Relaxed structures from a DFT study of an adlayer of CH3O on Si-terminated Mo5Si3(110)

They can include metastable forms and reference structures, such as a clean host or a free molecule. Learned potentials proposed many of the starting structures, and made any amorphous part.

A slab (C6H18Mo30O6Si24), relaxed in rev-vdW-DF2 with the first 21 atoms held:
84
Lattice="10.0396 0 0 -0.743 10.012 0 0 0 25" pbc="T T F"
Si 9.141 0.834 6
Si 7.344 2.503 6
Si 5.547 4.172 6
Si 3.75 5.84 6
Si 1.953 7.509 6
Si 0.156 9.178 6
Mo 6.842 0.161 7.01
Mo 1.4 1.508 7.01
Mo 3.248 3.498 7.01
Mo 7.846 4.845 7.01
Mo -0.346 6.835 7.01
Mo 4.251 8.183 7.01
Si 4.121 0.834 7.129
Si 0.527 4.172 7.129
Si 6.973 7.509 7.129
Mo 8.93 2.409 8.058
Mo 5.758 2.597 8.058
Mo 5.335 5.746 8.058
Mo 2.164 5.935 8.058
Mo 1.741 9.083 8.058
Mo 8.61 9.272 8.058
Si 0.749 0.834 9.407
Si 7.495 0.837 9.395
Mo 3.228 1.673 9.393
Mo 1.416 3.338 9.406
Si 3.902 4.178 9.403
Si 7.195 4.174 9.406
Mo -0.362 5.008 9.405
Mo 7.863 6.675 9.402
Si 0.31 7.512 9.396
Si 3.597 7.504 9.401
Mo 6.08 8.345 9.396
Mo 4.266 10.008 9.39
Mo 8.925 2.44 10.8
Mo 5.767 2.568 10.792
Mo 5.334 5.781 10.821
Mo 2.161 5.912 10.805
Mo 1.736 9.109 10.809
Mo 8.609 9.247 10.801
Si 4.111 0.849 11.646
Si 0.52 4.176 11.685
Si 6.958 7.53 11.664
Mo 6.819 0.141 11.817
Mo 3.221 3.467 11.832
Mo -0.369 6.803 11.813
Mo 4.265 8.238 11.821
Mo 1.416 1.537 11.851
Mo 7.863 4.87 11.851
Si 9.131 0.841 12.73
Si 5.533 4.154 12.728
Si 1.947 7.513 12.753
Si 7.322 2.513 12.934
Si 3.764 5.87 12.9
Si 0.125 9.182 12.926
O 2.318 2.537 13.519
O 8.684 5.967 13.485
O 5.09 9.288 13.475
H 3.761 1.147 14.171
H 6.526 8.02 14.334
H 0.013 4.642 14.361
C 3.048 1.903 14.564
O 7.304 2.265 14.608
C 9.343 5.45 14.634
O 3.975 5.882 14.579
C 5.727 8.735 14.623
O 0.089 8.951 14.601
H 3.622 2.667 15.113
H -0.145 6.272 15.117
H 2.345 1.402 15.247
H 2.367 4.669 15.169
H 4.978 8.196 15.223
H 6.171 9.563 15.2
H 0.107 0.792 15.295
H 6.479 4.076 15.298
H 8.59 5.047 15.328
C 2.942 5.551 15.5
C 6.765 3.067 15.648
H 2.244 6.401 15.619
C -0.498 9.755 15.616
H 8.553 9.35 15.89
H 5.865 2.578 16.059
H 7.515 3.159 16.451
H 3.409 5.337 16.473
H 0.158 9.727 16.501

A slab (C6H18Mo30O6Si24), relaxed in rev-vdW-DF2 with the first 21 atoms held:
84
Lattice="10.0396 0 0 -0.743 10.012 0 0 0 25" pbc="T T F"
Si 9.141 0.834 6
Si 7.344 2.503 6
Si 5.547 4.172 6
Si 3.75 5.84 6
Si 1.953 7.509 6
Si 0.156 9.178 6
Mo 6.842 0.161 7.01
Mo 1.4 1.508 7.01
Mo 3.248 3.498 7.01
Mo 7.846 4.845 7.01
Mo -0.346 6.835 7.01
Mo 4.251 8.183 7.01
Si 4.121 0.834 7.129
Si 0.527 4.172 7.129
Si 6.973 7.509 7.129
Mo 8.93 2.409 8.058
Mo 5.758 2.597 8.058
Mo 5.335 5.746 8.058
Mo 2.164 5.935 8.058
Mo 1.741 9.083 8.058
Mo 8.61 9.272 8.058
Si 0.749 0.834 9.407
Si 7.495 0.837 9.395
Mo 3.229 1.673 9.393
Mo 1.416 3.338 9.406
Si 3.902 4.178 9.403
Si 7.195 4.173 9.406
Mo -0.362 5.009 9.404
Mo 7.863 6.674 9.402
Si 0.31 7.512 9.396
Si 3.597 7.504 9.401
Mo 6.08 8.345 9.396
Mo 4.265 10.008 9.391
Mo 8.925 2.44 10.8
Mo 5.766 2.568 10.791
Mo 5.334 5.781 10.821
Mo 2.162 5.912 10.805
Mo 1.736 9.109 10.809
Mo 8.609 9.247 10.8
Si 4.11 0.849 11.647
Si 0.519 4.176 11.684
Si 6.957 7.53 11.664
Mo 6.819 0.141 11.817
Mo 3.221 3.468 11.831
Mo 7.863 4.871 11.85
Mo -0.369 6.804 11.812
Mo 4.265 8.238 11.822
Mo 1.416 1.538 11.851
Si 9.131 0.84 12.729
Si 5.534 4.153 12.729
Si 1.947 7.512 12.753
Si 7.323 2.513 12.934
Si 3.763 5.869 12.9
Si 0.125 9.182 12.926
O 2.316 2.543 13.519
O 8.683 5.968 13.484
O 5.091 9.288 13.476
H 3.752 1.152 14.181
H 6.528 8.02 14.333
H 0.012 4.644 14.36
C 3.045 1.916 14.568
O 7.31 2.266 14.608
C 9.34 5.45 14.633
O 3.975 5.879 14.58
C 5.73 8.735 14.623
O 0.091 8.951 14.601
H 3.625 2.683 15.108
H -0.151 6.272 15.12
H 2.355 4.695 15.195
H 4.981 8.197 15.224
H 6.176 9.563 15.199
H 0.11 0.792 15.293
H 2.341 1.427 15.258
H 6.469 4.069 15.299
H 8.586 5.042 15.324
C 2.934 5.583 15.504
C 6.763 3.062 15.649
H 2.24 6.44 15.594
C -0.495 9.755 15.616
H 8.556 9.351 15.892
H 5.867 2.565 16.058
H 7.51 3.159 16.452
H 3.394 5.395 16.485
H 0.162 9.73 16.5

A slab (C8H24Mo30O8Si24), relaxed in rev-vdW-DF2 with the first 21 atoms held:
94
Lattice="10.0396 0 0 -0.743 10.012 0 0 0 25" pbc="T T F"
Si 9.141 0.834 6
Si 7.344 2.503 6
Si 5.547 4.172 6
Si 3.75 5.84 6
Si 1.953 7.509 6
Si 0.156 9.178 6
Mo 6.842 0.161 7.01
Mo 1.4 1.508 7.01
Mo 3.248 3.498 7.01
Mo 7.846 4.845 7.01
Mo -0.346 6.835 7.01
Mo 4.251 8.183 7.01
Si 4.121 0.834 7.129
Si 0.527 4.172 7.129
Si 6.973 7.509 7.129
Mo 8.93 2.409 8.058
Mo 5.758 2.597 8.058
Mo 5.335 5.746 8.058
Mo 2.164 5.935 8.058
Mo 1.741 9.083 8.058
Mo 8.61 9.272 8.058
Mo 5.028 0.009 9.39
Si 0.719 0.827 9.402
Si 7.5 0.872 9.412
Mo 3.224 1.659 9.382
Mo 1.426 3.339 9.385
Si 7.193 4.133 9.409
Si 3.919 4.178 9.398
Mo -0.371 4.994 9.401
Mo 7.849 6.661 9.393
Si 0.269 7.518 9.394
Si 3.632 7.499 9.384
Mo 6.102 8.353 9.392
Mo 2.159 5.912 10.747
Mo 1.739 9.11 10.742
Mo 8.954 2.419 10.88
Mo 5.729 2.589 10.867
Mo 5.328 5.79 10.851
Mo 8.608 9.23 10.879
Si 4.123 0.819 11.639
Si 0.552 4.164 11.655
Si 6.982 7.495 11.662
Mo 6.814 0.129 11.798
Mo 1.433 1.538 11.792
Mo 3.225 3.503 11.802
Mo 7.865 4.872 11.796
Mo -0.346 6.811 11.844
Mo 4.242 8.197 11.816
Si 1.95 7.514 12.663
Si 9.123 0.776 12.887
Si 7.311 2.5 12.867
Si 5.553 4.267 12.867
Si 3.613 5.802 12.905
Si 0.295 9.237 12.877
O 2.364 2.494 13.477
O 8.75 5.825 13.492
O 5.135 9.18 13.468
H 3.764 1.05 14.079
H 0.29 4.6 14.113
H 6.486 7.736 14.149
C 3.148 1.874 14.495
O 7.26 2.603 14.543
O 5.351 4.478 14.527
C 9.421 5.092 14.513
O 3.16 6.122 14.528
C 5.766 8.484 14.538
O 0.735 9.332 14.504
O 9.096 0.617 14.564
H 5.885 1.058 14.862
H 0.482 2.116 14.905
H 3.815 2.627 14.935
H 8.753 4.314 14.909
H 6.943 5.782 14.914
H 2.224 4.311 15.027
H 4.99 7.964 15.122
H 6.326 9.194 15.164
H 2.488 1.438 15.257
H -0.323 5.779 15.32
H 0.812 7.43 15.334
C 9.806 1.481 15.45
C 6.489 1.788 15.417
C 6.185 5.184 15.438
C 2.723 5.169 15.499
C 0.372 8.421 15.527
H 9.314 8.326 15.608
H 9.092 2.133 15.976
H 5.818 2.437 16.003
H 5.547 5.854 16.037
H 7.16 1.25 16.103
H 6.691 4.472 16.108
H 3.576 4.803 16.089
H 0.311 0.872 16.185
H 2.017 5.68 16.172
H 0.776 8.801 16.479

A slab (C8H24Mo30O8Si24), relaxed in rev-vdW-DF2 with the first 21 atoms held:
94
Lattice="10.0396 0 0 -0.743 10.012 0 0 0 25" pbc="T T F"
Si 9.141 0.834 6
Si 7.344 2.503 6
Si 5.547 4.172 6
Si 3.75 5.84 6
Si 1.953 7.509 6
Si 0.156 9.178 6
Mo 6.842 0.161 7.01
Mo 1.4 1.508 7.01
Mo 3.248 3.498 7.01
Mo 7.846 4.845 7.01
Mo -0.346 6.835 7.01
Mo 4.251 8.183 7.01
Si 4.121 0.834 7.129
Si 0.527 4.172 7.129
Si 6.973 7.509 7.129
Mo 8.93 2.409 8.058
Mo 5.758 2.597 8.058
Mo 5.335 5.746 8.058
Mo 2.164 5.935 8.058
Mo 1.741 9.083 8.058
Mo 8.61 9.272 8.058
Mo 5.021 0.001 9.376
Si 0.762 0.841 9.393
Si 7.473 0.892 9.402
Mo 3.231 1.669 9.391
Mo 1.435 3.359 9.393
Si 7.187 4.135 9.414
Si 3.906 4.199 9.406
Mo 9.661 4.98 9.399
Mo 7.859 6.665 9.404
Si 0.281 7.505 9.397
Si 3.621 7.469 9.386
Mo 6.086 8.342 9.388
Mo 8.579 9.269 10.748
Mo 2.127 5.941 10.83
Mo 1.761 9.09 10.752
Mo 8.974 2.414 10.884
Mo 5.745 2.575 10.885
Mo 5.335 5.782 10.852
Si 4.129 0.808 11.627
Si 0.559 4.161 11.668
Si 6.989 7.508 11.667
Mo 6.818 0.117 11.791
Mo 1.425 1.517 11.837
Mo 3.225 3.483 11.795
Mo 7.888 4.884 11.795
Mo 4.264 8.186 11.775
Mo -0.337 6.848 11.861
Si 0.145 9.197 12.673
Si 9.075 0.698 12.881
Si 7.38 2.522 12.876
Si 5.562 4.245 12.852
Si 3.613 5.813 12.896
Si 1.998 7.703 12.909
O 5.096 9.194 13.445
O 2.391 2.461 13.488
O 8.778 5.843 13.492
H 3.6 0.85 14.116
H 0.281 4.576 14.125
H 6.429 7.775 14.2
O 2.178 8.482 14.409
O 9.036 0.313 14.528
C 3.204 1.818 14.476
O 5.435 4.344 14.523
C 9.494 5.19 14.534
O 3.241 5.959 14.545
C 5.657 8.49 14.549
O 7.497 2.597 14.555
H 4.037 2.48 14.745
H 6.064 1.111 14.918
H 2.255 4.141 14.878
H 6.918 5.783 14.859
H 8.817 4.521 15.086
H 4.847 7.941 15.053
H 0.894 0.78 15.233
H -0.12 5.952 15.207
H 6.145 9.196 15.235
H 2.595 1.627 15.376
C 2.77 4.94 15.426
C 6.184 5.172 15.403
C 9.877 0.901 15.51
C 6.69 1.839 15.453
H 0.436 8.068 15.494
H 9.655 1.976 15.625
C 1.516 8.267 15.638
H 5.486 5.836 15.937
H 6.033 2.523 16.013
H 3.61 4.505 15.986
H 6.716 4.542 16.134
H 2.066 5.399 16.137
H 7.341 1.304 16.16
H 1.976 7.429 16.184
H 1.621 9.179 16.247
H 9.698 0.384 16.466

A slab (C8H24Mo30O8Si24), relaxed in rev-vdW-DF2 with the first 21 atoms held:
94
Lattice="10.0396 0 0 -0.743 10.012 0 0 0 25" pbc="T T F"
Si 9.141 0.834 6
Si 7.344 2.503 6
Si 5.547 4.172 6
Si 3.75 5.84 6
Si 1.953 7.509 6
Si 0.156 9.178 6
Mo 6.842 0.161 7.01
Mo 1.4 1.508 7.01
Mo 3.248 3.498 7.01
Mo 7.846 4.845 7.01
Mo -0.346 6.835 7.01
Mo 4.251 8.183 7.01
Si 4.121 0.834 7.129
Si 0.527 4.172 7.129
Si 6.973 7.509 7.129
Mo 8.93 2.409 8.058
Mo 5.758 2.597 8.058
Mo 5.335 5.746 8.058
Mo 2.164 5.935 8.058
Mo 1.741 9.083 8.058
Mo 8.61 9.272 8.058
Mo 5.018 0 9.385
Si 0.765 0.844 9.394
Si 7.471 0.89 9.402
Mo 3.235 1.669 9.401
Mo 1.437 3.36 9.393
Si 7.185 4.137 9.412
Si 3.91 4.201 9.409
Mo 9.66 4.977 9.392
Mo 7.862 6.666 9.39
Si 0.29 7.504 9.384
Si 3.623 7.463 9.398
Mo 6.083 8.343 9.382
Mo 1.763 9.09 10.747
Mo 8.583 9.273 10.742
Mo 8.972 2.413 10.879
Mo 5.75 2.573 10.88
Mo 5.342 5.776 10.867
Mo 2.12 5.939 10.851
Si 6.988 7.509 11.639
Si 4.131 0.81 11.656
Si 0.542 4.164 11.662
Mo 6.815 0.126 11.791
Mo 1.424 1.51 11.844
Mo 3.223 3.476 11.797
Mo 7.875 4.875 11.798
Mo -0.361 6.844 11.816
Mo 4.245 8.206 11.802
Si 0.151 9.18 12.663
Si 9.093 0.691 12.877
Si 7.401 2.526 12.887
Si 5.548 4.205 12.867
Si 3.656 5.827 12.867
Si 1.981 7.648 12.905
O 2.336 2.524 13.492
O 8.766 5.879 13.468
O 5.186 9.141 13.476
H 3.67 1.036 14.115
H 0.265 4.636 14.148
H 6.735 7.86 14.083
O 9.027 0.241 14.503
C 3.115 1.908 14.514
O 5.442 4.249 14.542
C 9.506 5.299 14.538
O 3.43 6.013 14.526
O 1.628 8.076 14.528
C 5.861 8.405 14.496
O 7.558 2.564 14.564
H 6.154 1.042 14.904
H 3.844 2.63 14.909
H 2.248 4.329 14.914
H 6.88 5.737 14.858
H 5.162 7.679 14.93
H 3.366 9.141 15.027
H -0.071 6.111 15.122
H 8.839 4.689 15.164
H 0.891 0.298 15.334
H 2.45 1.566 15.321
H 6.238 9.096 15.263
C 6.747 1.793 15.45
C 2.789 5.129 15.438
C 6.198 5.08 15.414
C 9.91 0.664 15.529
C 2.546 8.582 15.499
H -0.115 1.765 15.615
H 6.055 2.461 15.985
H 2.075 5.714 16.039
H 5.502 5.701 16.001
H 6.787 4.452 16.1
H 3.538 4.676 16.106
H 2.972 7.759 16.09
H 7.395 1.283 16.176
H 1.985 9.25 16.171
H 9.56 0.229 16.478

A slab (C8H24Mo30O8Si24), relaxed in rev-vdW-DF2 with the first 21 atoms held:
94
Lattice="10.0396 0 0 -0.743 10.012 0 0 0 25" pbc="T T F"
Si 9.141 0.834 6
Si 7.344 2.503 6
Si 5.547 4.172 6
Si 3.75 5.84 6
Si 1.953 7.509 6
Si 0.156 9.178 6
Mo 6.842 0.161 7.01
Mo 1.4 1.508 7.01
Mo 3.248 3.498 7.01
Mo 7.846 4.845 7.01
Mo -0.346 6.835 7.01
Mo 4.251 8.183 7.01
Si 4.121 0.834 7.129
Si 0.527 4.172 7.129
Si 6.973 7.509 7.129
Mo 8.93 2.409 8.058
Mo 5.758 2.597 8.058
Mo 5.335 5.746 8.058
Mo 2.164 5.935 8.058
Mo 1.741 9.083 8.058
Mo 8.61 9.272 8.058
Mo 5.023 0 9.372
Si 0.758 0.841 9.39
Si 7.475 0.892 9.404
Mo 3.23 1.668 9.389
Mo 1.434 3.359 9.392
Si 7.186 4.136 9.414
Si 3.906 4.199 9.406
Mo 9.662 4.979 9.401
Mo 7.86 6.666 9.403
Si 0.28 7.506 9.399
Si 3.623 7.468 9.386
Mo 6.087 8.342 9.387
Mo 2.127 5.942 10.828
Mo 1.761 9.088 10.751
Mo 8.581 9.271 10.754
Mo 8.974 2.416 10.889
Mo 5.747 2.574 10.882
Mo 5.335 5.779 10.854
Si 4.14 0.8 11.619
Si 0.562 4.161 11.671
Si 6.991 7.503 11.663
Mo 6.829 0.112 11.797
Mo 1.429 1.518 11.82
Mo 3.229 3.487 11.793
Mo 7.885 4.882 11.8
Mo 4.266 8.183 11.778
Mo -0.337 6.85 11.864
Si 0.149 9.205 12.675
Si 9.08 0.717 12.893
Si 7.364 2.518 12.876
Si 5.554 4.241 12.859
Si 3.61 5.814 12.899
Si 1.997 7.705 12.91
O 5.113 9.183 13.446
O 2.407 2.424 13.478
O 8.766 5.847 13.494
H 3.804 0.93 13.986
H 0.299 4.628 14.144
H 6.433 7.74 14.177
C 3.195 1.736 14.447
O 2.171 8.479 14.413
O 5.406 4.347 14.526
C 9.474 5.195 14.542
O 3.228 5.963 14.545
C 5.696 8.483 14.541
O 9.145 0.449 14.564
O 7.427 2.585 14.556
H 5.974 1.103 14.858
H 0.548 1.932 14.911
H 3.867 2.453 14.937
H 2.299 4.111 14.859
H 6.908 5.761 14.883
H 8.808 4.484 15.054
H 4.891 7.964 15.085
H 2.533 1.26 15.186
H -0.196 5.955 15.248
H 6.228 9.188 15.195
C 6.613 1.799 15.422
C 2.753 4.939 15.418
C 6.169 5.149 15.418
C 9.909 1.256 15.456
H 0.397 8.118 15.465
C 1.481 8.271 15.629
H 5.97 2.467 16.015
H 3.582 4.548 16.026
H 5.48 5.813 15.965
H 0.455 0.599 16.117
H 7.256 1.218 16.1
H 9.235 1.874 16.07
H 6.695 4.501 16.137
H 1.996 5.378 16.086
H 1.899 7.409 16.17
H 1.615 9.169 16.253

A slab (C9H27Mo30O9Si24), relaxed in rev-vdW-DF2 with the first 21 atoms held:
99
Lattice="10.0396 0 0 -0.743 10.012 0 0 0 25" pbc="T T F"
Si 9.141 0.834 6
Si 7.344 2.503 6
Si 5.547 4.172 6
Si 3.75 5.84 6
Si 1.953 7.509 6
Si 0.156 9.178 6
Mo 6.842 0.161 7.01
Mo 1.4 1.508 7.01
Mo 3.248 3.498 7.01
Mo 7.846 4.845 7.01
Mo -0.346 6.835 7.01
Mo 4.251 8.183 7.01
Si 4.121 0.834 7.129
Si 0.527 4.172 7.129
Si 6.973 7.509 7.129
Mo 8.93 2.409 8.058
Mo 5.758 2.597 8.058
Mo 5.335 5.746 8.058
Mo 2.164 5.935 8.058
Mo 1.741 9.083 8.058
Mo 8.61 9.272 8.058
Si 7.444 0.842 9.399
Si 0.772 0.854 9.431
Mo 3.237 1.669 9.382
Mo 1.441 3.354 9.4
Si 3.91 4.203 9.399
Si 7.17 4.158 9.408
Mo -0.368 4.987 9.388
Mo 7.877 6.677 9.397
Si 0.297 7.52 9.38
Si 3.628 7.457 9.386
Mo 6.084 8.329 9.394
Mo 4.261 9.998 9.372
Mo 8.918 2.39 10.742
Mo 2.132 5.936 10.818
Mo 1.748 9.113 10.776
Mo 8.59 9.301 10.785
Mo 5.729 2.561 10.864
Mo 5.357 5.766 10.862
Si 4.137 0.804 11.618
Si 0.542 4.133 11.661
Si 6.984 7.499 11.655
Mo 6.861 0.113 11.849
Mo 3.225 3.474 11.78
Mo 7.907 4.82 11.798
Mo -0.355 6.786 11.788
Mo 4.223 8.195 11.787
Mo 1.409 1.536 11.949
Si 0.155 9.132 12.68
Si 5.586 4.183 12.846
Si 3.666 5.797 12.844
Si 7.404 2.456 12.869
Si 1.972 7.597 12.888
Si 8.934 0.333 13.263
O 2.555 2.442 13.5
O 8.751 5.873 13.468
O 5.063 9.13 13.475
O -0.109 1.724 13.675
H 4.075 1.071 13.964
H 0.314 4.717 14.129
H 6.488 7.783 14.195
C 3.388 1.793 14.451
O 5.446 4.245 14.519
C 9.487 5.278 14.529
O 3.428 5.962 14.506
O 1.603 7.935 14.527
C 5.578 8.315 14.528
O 7.465 2.476 14.563
H 6.901 5.712 14.846
H 4.821 7.576 14.809
O 7.957 9.697 14.777
H 2.376 4.2 14.874
H 6.102 0.94 14.957
H 3.995 2.548 14.968
C 0.263 1.919 15.052
H 0.912 2.796 15.104
H 8.845 4.573 15.078
H 3.195 9.155 15.133
H 2.768 1.24 15.17
H -0.178 6.072 15.195
H -0.509 8.384 15.196
H 0.799 1.038 15.438
C 2.807 5.059 15.406
C 6.207 5.062 15.397
H 5.838 8.944 15.392
C 6.664 1.733 15.472
C 2.422 8.493 15.547
H 9.391 2.088 15.635
C 8.623 8.81 15.651
H 2.006 5.595 15.941
H 7.943 7.981 15.918
H 5.953 2.409 15.972
H 5.517 5.691 15.983
H 6.785 4.424 16.084
H 3.546 4.691 16.136
H 2.911 7.697 16.13
H 7.318 1.267 16.226
H 1.768 9.074 16.218
H 8.899 9.344 16.578

A slab (C9H27Mo30O9Si24), relaxed in rev-vdW-DF2 with the first 21 atoms held:
99
Lattice="10.0396 0 0 -0.743 10.012 0 0 0 25" pbc="T T F"
Si 9.141 0.834 6
Si 7.344 2.503 6
Si 5.547 4.172 6
Si 3.75 5.84 6
Si 1.953 7.509 6
Si 0.156 9.178 6
Mo 6.842 0.161 7.01
Mo 1.4 1.508 7.01
Mo 3.248 3.498 7.01
Mo 7.846 4.845 7.01
Mo -0.346 6.835 7.01
Mo 4.251 8.183 7.01
Si 4.121 0.834 7.129
Si 0.527 4.172 7.129
Si 6.973 7.509 7.129
Mo 8.93 2.409 8.058
Mo 5.758 2.597 8.058
Mo 5.335 5.746 8.058
Mo 2.164 5.935 8.058
Mo 1.741 9.083 8.058
Mo 8.61 9.272 8.058
Si 0.72 0.821 9.395
Si 7.497 0.865 9.392
Mo 3.226 1.645 9.376
Mo 1.438 3.336 9.391
Si 7.186 4.146 9.396
Si 3.913 4.187 9.396
Mo -0.368 4.995 9.403
Mo 7.854 6.659 9.377
Si 0.27 7.515 9.396
Si 3.622 7.519 9.427
Mo 6.092 8.338 9.381
Mo 4.29 10.01 9.401
Mo 8.95 2.426 10.846
Mo 5.729 2.591 10.828
Mo 2.16 5.937 10.8
Mo 1.723 9.078 10.776
Mo 5.319 5.799 10.869
Mo 8.588 9.225 10.867
Si 4.151 0.781 11.64
Si 0.558 4.146 11.646
Si 6.983 7.473 11.627
Mo 6.851 0.172 11.78
Mo 1.428 1.49 11.79
Mo 3.23 3.401 11.77
Mo 7.847 4.838 11.789
Mo -0.389 6.768 11.845
Mo 4.297 8.263 11.921
Si 1.811 7.469 12.768
Si 9.151 0.858 12.858
Si 7.29 2.499 12.861
Si 5.557 4.246 12.853
Si 3.549 5.59 12.861
Si 0.162 9.201 12.866
O 2.353 2.436 13.47
O 8.726 5.784 13.495
O 5.433 9.147 13.486
O 2.897 8.368 13.76
H 3.841 1.064 13.999
H 0.167 4.405 14.02
H 6.981 7.822 13.98
O 2.925 5.88 14.409
O 9.062 0.841 14.539
C 3.107 1.754 14.463
O 7.161 2.648 14.534
O 5.284 4.511 14.505
C 9.44 5.057 14.486
C 6.218 8.469 14.456
O 0.313 9.143 14.556
H 5.973 0.963 14.868
H 0.506 2.282 14.853
H 6.894 5.773 14.945
H 8.969 7.612 14.895
H 8.742 4.419 15.047
H 2.433 1.155 15.093
H 3.662 2.489 15.064
H 2.021 4.13 15.102
H 5.57 7.834 15.073
H 6.741 9.211 15.077
H -0.085 5.758 15.159
C 3.117 8.524 15.165
H 3.805 9.367 15.298
C 9.828 1.661 15.409
C 6.473 1.775 15.415
C 6.124 5.169 15.444
C -0.464 8.35 15.439
C 2.602 4.987 15.468
H 3.544 7.612 15.6
H 2.157 8.763 15.635
H 3.518 4.617 15.95
H 9.147 2.322 15.97
H 5.716 2.356 15.967
H 8.901 8.995 16.024
H 0.343 1.027 16.118
H 7.183 1.334 16.134
H 6.615 4.429 16.095
H 5.492 5.826 16.066
H 0.21 7.819 16.137
H 2.006 5.55 16.204

A slab (C9H27Mo30O9Si24), relaxed in rev-vdW-DF2 with the first 21 atoms held:
99
Lattice="10.0396 0 0 -0.743 10.012 0 0 0 25" pbc="T T F"
Si 9.141 0.834 6
Si 7.344 2.503 6
Si 5.547 4.172 6
Si 3.75 5.84 6
Si 1.953 7.509 6
Si 0.156 9.178 6
Mo 6.842 0.161 7.01
Mo 1.4 1.508 7.01
Mo 3.248 3.498 7.01
Mo 7.846 4.845 7.01
Mo -0.346 6.835 7.01
Mo 4.251 8.183 7.01
Si 4.121 0.834 7.129
Si 0.527 4.172 7.129
Si 6.973 7.509 7.129
Mo 8.93 2.409 8.058
Mo 5.758 2.597 8.058
Mo 5.335 5.746 8.058
Mo 2.164 5.935 8.058
Mo 1.741 9.083 8.058
Mo 8.61 9.272 8.058
Mo 5.022 0.003 9.391
Si 0.749 0.807 9.397
Si 7.488 0.855 9.395
Mo 3.233 1.661 9.394
Mo 1.421 3.335 9.396
Si 3.881 4.204 9.404
Si 7.19 4.162 9.377
Mo -0.359 4.997 9.392
Mo 7.874 6.676 9.378
Si 0.306 7.537 9.398
Si 3.589 7.489 9.399
Mo 6.079 8.33 9.377
Mo 8.933 2.439 10.823
Mo 5.739 2.604 10.808
Mo 5.333 5.769 10.841
Mo 1.758 9.107 10.849
Mo 2.143 5.915 10.859
Mo 8.582 9.258 10.85
Si 6.997 7.471 11.62
Si 4.173 0.803 11.655
Si 0.559 4.142 11.666
Mo 7.899 4.832 11.743
Mo 6.839 0.127 11.785
Mo 1.441 1.523 11.78
Mo 3.292 3.466 11.82
Mo -0.341 6.816 11.788
Mo 4.271 8.168 11.801
Si 9.174 0.948 12.85
Si 7.192 2.404 12.889
Si 5.601 4.314 12.904
Si 3.679 5.81 12.912
Si 1.959 7.564 12.871
Si 0.091 9.174 12.864
O 8.711 5.858 13.411
O 2.359 2.469 13.468
O 5.245 9.085 13.457
H 6.675 7.641 13.999
H 3.841 1.12 14.056
H 0.036 4.479 14.153
O 6.077 5.139 14.303
O 8.94 1.272 14.484
C 3.068 1.786 14.489
O 6.648 2.575 14.486
C 9.271 5.154 14.503
O 1.835 7.686 14.533
C 5.977 8.375 14.451
O -0.083 9.381 14.521
O 3.53 5.716 14.587
H 2.054 4.256 14.793
H 0.522 2.519 14.911
H 8.711 7.748 14.915
H 3.407 9.012 14.897
H 5.762 0.744 14.966
H 8.483 4.55 14.973
H 2.37 1.167 15.073
H 3.572 2.52 15.137
H 5.276 7.809 15.084
H 6.554 9.091 15.052
H -0.339 5.862 15.229
C 6.289 1.583 15.44
C 9.782 1.932 15.416
C 2.56 5.044 15.368
C 2.659 8.407 15.43
C 9.293 8.523 15.434
C 5.876 4.897 15.679
H 1.812 5.763 15.73
H 7.187 1.201 15.946
H 5.09 4.154 15.87
H 9.155 2.605 16.025
H 2.022 9.077 16.032
H 8.609 9.132 16.047
H 0.224 1.193 16.075
H 6.81 4.531 16.138
H 3.179 7.702 16.099
H -0.009 8.036 16.092
H 5.631 2.054 16.186
H 3.062 4.587 16.238
H 5.584 5.843 16.163

A slab (C9H27Mo30O9Si24), relaxed in rev-vdW-DF2 with the first 21 atoms held:
99
Lattice="10.0396 0 0 -0.743 10.012 0 0 0 25" pbc="T T F"
Si 9.141 0.834 6
Si 7.344 2.503 6
Si 5.547 4.172 6
Si 3.75 5.84 6
Si 1.953 7.509 6
Si 0.156 9.178 6
Mo 6.842 0.161 7.01
Mo 1.4 1.508 7.01
Mo 3.248 3.498 7.01
Mo 7.846 4.845 7.01
Mo -0.346 6.835 7.01
Mo 4.251 8.183 7.01
Si 4.121 0.834 7.129
Si 0.527 4.172 7.129
Si 6.973 7.509 7.129
Mo 8.93 2.409 8.058
Mo 5.758 2.597 8.058
Mo 5.335 5.746 8.058
Mo 2.164 5.935 8.058
Mo 1.741 9.083 8.058
Mo 8.61 9.272 8.058
Mo 5.032 -0.001 9.402
Si 0.719 0.821 9.396
Si 7.497 0.865 9.392
Mo 3.225 1.645 9.375
Mo 1.437 3.337 9.391
Si 7.186 4.147 9.396
Si 3.913 4.187 9.396
Mo -0.369 4.996 9.402
Mo 7.854 6.66 9.377
Si 0.269 7.516 9.396
Si 3.621 7.521 9.427
Mo 6.092 8.339 9.381
Mo 8.949 2.427 10.846
Mo 5.729 2.591 10.827
Mo 2.159 5.939 10.799
Mo 1.722 9.078 10.776
Mo 5.32 5.798 10.866
Mo 8.587 9.226 10.869
Si 4.149 0.782 11.64
Si 0.556 4.148 11.647
Si 6.981 7.474 11.626
Mo 6.85 0.172 11.781
Mo 1.429 1.492 11.789
Mo 3.229 3.404 11.769
Mo 7.846 4.839 11.788
Mo -0.39 6.769 11.845
Mo 4.294 8.264 11.922
Si 1.809 7.467 12.772
Si 9.151 0.861 12.857
Si 7.288 2.499 12.861
Si 5.555 4.246 12.851
Si 3.553 5.597 12.856
Si 0.162 9.204 12.865
O 2.351 2.441 13.469
O 8.718 5.79 13.494
O 5.43 9.151 13.486
O 2.891 8.379 13.758
H 3.837 1.07 14.003
H 0.155 4.411 14.024
H 6.974 7.822 13.981
O 2.925 5.889 14.403
O 9.061 0.849 14.538
C 3.104 1.764 14.465
O 7.155 2.651 14.533
O 5.276 4.511 14.503
C 9.425 5.06 14.488
C 6.219 8.479 14.457
O 0.311 9.148 14.556
H 5.964 0.968 14.868
H 0.504 2.291 14.851
H 6.884 5.775 14.942
H 8.966 7.617 14.895
H 8.723 4.419 15.04
H 2.431 1.168 15.099
H 3.662 2.501 15.061
H 2.026 4.134 15.092
H 5.572 7.854 15.086
H 6.75 9.224 15.065
H -0.108 5.759 15.169
C 3.114 8.529 15.163
H 3.798 9.375 15.299
C 9.827 1.669 15.408
C 6.468 1.778 15.415
C 6.111 5.175 15.441
C -0.468 8.356 15.439
C 2.591 5 15.462
H 3.548 7.618 15.594
H 2.154 8.759 15.639
H 9.147 2.329 15.972
H 5.714 2.36 15.97
H 3.502 4.644 15.963
H 8.896 9.002 16.022
H 0.345 1.034 16.115
H 7.179 1.335 16.131
H 6.598 4.439 16.099
H 5.476 5.837 16.056
H 0.204 7.826 16.138
H 1.977 5.562 16.183
